Relaxed structures from a DFT study of Ga on Zn's site next to interstitial O in InGaZnO4 (P2/m)

They can include metastable forms and reference structures, such as a clean host or a free molecule. Learned potentials proposed many of the starting structures, and made any amorphous part.

A periodic cell (Ga25In24O97Zn23, charge -1), relaxed in r2SCAN:
169
Lattice="-9.5138 3.2959 -8.5977 -2.0024 -9.8877 8.5977 -7.7605 6.5918 8.5977" pbc="T T T"
O -11.481 4.949 -5.412
O -8.686 3.409 -5.317
In -7.614 1.667 -4.608
In -10.513 0.003 -4.321
In -10.518 3.305 -4.254
O -6.701 0.04 -3.388
O -12.425 3.28 -3.265
O -9.552 -1.644 -3.205
O -9.534 1.65 -3.226
Zn -6.729 0.043 -1.418
Zn -6.726 3.288 -1.368
Ga -9.554 -1.594 -1.266
Zn -12.409 -0.059 -1.312
Ga -9.55 1.668 -1.298
Zn -12.457 3.268 -1.28
Zn -12.52 6.614 -1.275
Ga -3.801 1.615 -1.203
Ga -9.58 4.963 -1.212
O -10.456 0.033 -1.061
O -10.472 3.295 -1.051
O -10.474 -3.215 -1.043
O -4.771 -0.007 -1.043
O -7.719 -1.592 -0.935
O -13.422 1.568 -0.897
O -7.724 1.655 -0.908
O -13.506 4.916 -0.944
O -9.557 -1.611 0.934
O -3.818 -1.634 0.913
O -3.796 1.626 0.919
O -9.566 1.659 0.943
O -9.566 4.946 0.917
O -15.306 4.987 0.907
O -9.538 -4.865 0.984
O -12.531 -3.32 1.046
O -1.05 -0.026 0.996
O -12.545 3.287 1.015
O -12.549 6.61 0.97
O -6.828 -3.258 1.074
O -12.511 -0.044 1.053
O -6.814 0.022 1.083
O -6.803 3.294 1.052
Ga -13.445 -1.675 1.24
Ga -13.43 1.609 1.243
Ga -7.728 1.658 1.245
Ga -13.473 4.954 1.2
Zn -16.362 6.675 1.168
Zn -10.561 -6.537 1.264
Ga -7.712 -4.912 1.258
Zn -4.858 -3.278 1.306
Ga -7.722 -1.617 1.254
Ga -1.978 -1.649 1.262
Zn -4.849 -0.002 1.314
Zn -10.573 3.295 1.332
Zn -10.562 -3.253 1.351
Zn -10.555 0.02 1.364
O -15.247 8.33 1.491
O -13.44 4.958 3.135
O -7.69 -4.957 3.2
O -13.463 -1.656 3.185
O -7.723 -1.638 3.203
O -1.966 -1.623 3.184
O -13.413 1.637 3.185
O -7.74 1.662 3.213
O -16.385 3.303 3.206
O -7.725 4.929 3.173
O -16.44 6.553 3.205
O -13.271 8.244 3.21
O -10.618 -3.257 3.332
O -4.853 -3.306 3.285
O -10.612 0.013 3.341
O -4.861 -0.011 3.293
O -10.591 3.296 3.317
O -4.869 3.28 3.296
O -10.591 6.585 3.296
In -15.396 1.654 4.191
In -15.41 4.962 4.201
In -3.872 -4.953 4.289
In -9.641 -4.931 4.311
In -12.524 -3.292 4.332
In -6.759 -3.312 4.274
In -15.394 -1.655 4.263
In -3.872 -1.659 4.286
In -12.528 -0.003 4.332
In -6.763 -0.006 4.314
In -3.877 1.639 4.319
In -12.528 3.307 4.27
In -6.775 3.272 4.309
In -9.642 4.956 4.331
In -12.503 6.589 4.326
In -6.738 -6.597 4.369
In -9.637 -1.635 4.363
In -9.652 1.653 4.381
O -14.454 3.316 5.241
O -8.693 -6.632 5.255
O -2.877 -6.6 5.311
O -14.439 -3.274 5.339
O -8.643 -3.303 5.336
O -2.894 -3.309 5.306
O -14.467 0.006 5.301
O -8.655 -0.001 5.35
O -5.787 -4.953 5.446
O -5.778 -1.711 5.394
O -5.761 1.622 5.413
O -17.306 1.684 5.358
O -11.63 1.669 5.426
O -8.68 3.348 5.392
O -11.603 4.937 5.423
O -5.768 -8.263 5.47
O -11.578 -4.917 5.453
O -11.582 -1.64 5.451
Ga -17.372 -1.411 7.211
Zn -14.521 3.354 7.215
Zn -2.931 -6.627 7.288
Zn -8.71 -3.263 7.314
Ga -5.716 -1.85 7.301
Zn -14.518 0.017 7.294
Ga -17.293 1.794 7.294
Zn -8.666 6.524 7.345
Ga -5.798 -5.02 7.384
Ga -11.577 -1.629 7.389
Zn -8.62 0.17 7.353
Ga -5.846 1.405 7.372
Ga -11.733 1.67 7.359
O -7.573 1.853 7.437
Ga -8.683 3.291 7.36
Ga -11.629 4.931 7.369
O -12.554 -0.008 7.546
O -6.752 -6.634 7.555
O -6.715 -3.393 7.605
O -12.509 -3.28 7.573
O -18.199 0.227 7.587
O -12.598 3.328 7.583
O -9.787 4.878 7.594
O -3.95 -8.267 7.689
O -3.949 -4.977 7.686
O -9.722 -4.946 7.673
O -15.609 -1.607 7.735
O -9.716 -1.592 7.668
O -6.569 -0.324 7.673
O -15.477 1.707 7.659
O -9.962 1.806 7.685
O -7.181 4.279 7.967
O -5.78 -5.012 9.538
O -11.575 -1.636 9.507
O -8.807 -3.292 9.616
O -14.562 0.038 9.6
O -8.829 0.042 9.591
O -11.668 1.635 9.584
O -8.917 3.292 9.64
O -5.744 -1.744 9.704
Ga -3.944 -8.256 9.835
Ga -9.716 -4.946 9.822
Ga -9.712 -1.618 9.777
Zn -6.791 -0.036 9.804
Ga -9.804 1.657 9.797
Zn -6.838 -6.628 9.915
Zn -12.583 -3.288 9.912
Zn -6.813 -3.347 9.881
Ga -15.443 -1.617 9.867
Zn -12.616 -0.017 9.951
O -9.727 -1.638 11.732
O -9.742 1.644 11.758
O -6.881 -3.33 11.865
O -12.613 -0.021 11.922
In -8.779 -3.272 12.829
In -8.757 0.02 12.837
In -11.628 -1.654 12.925
O -10.63 -3.299 13.933
O -7.829 -4.932 13.964
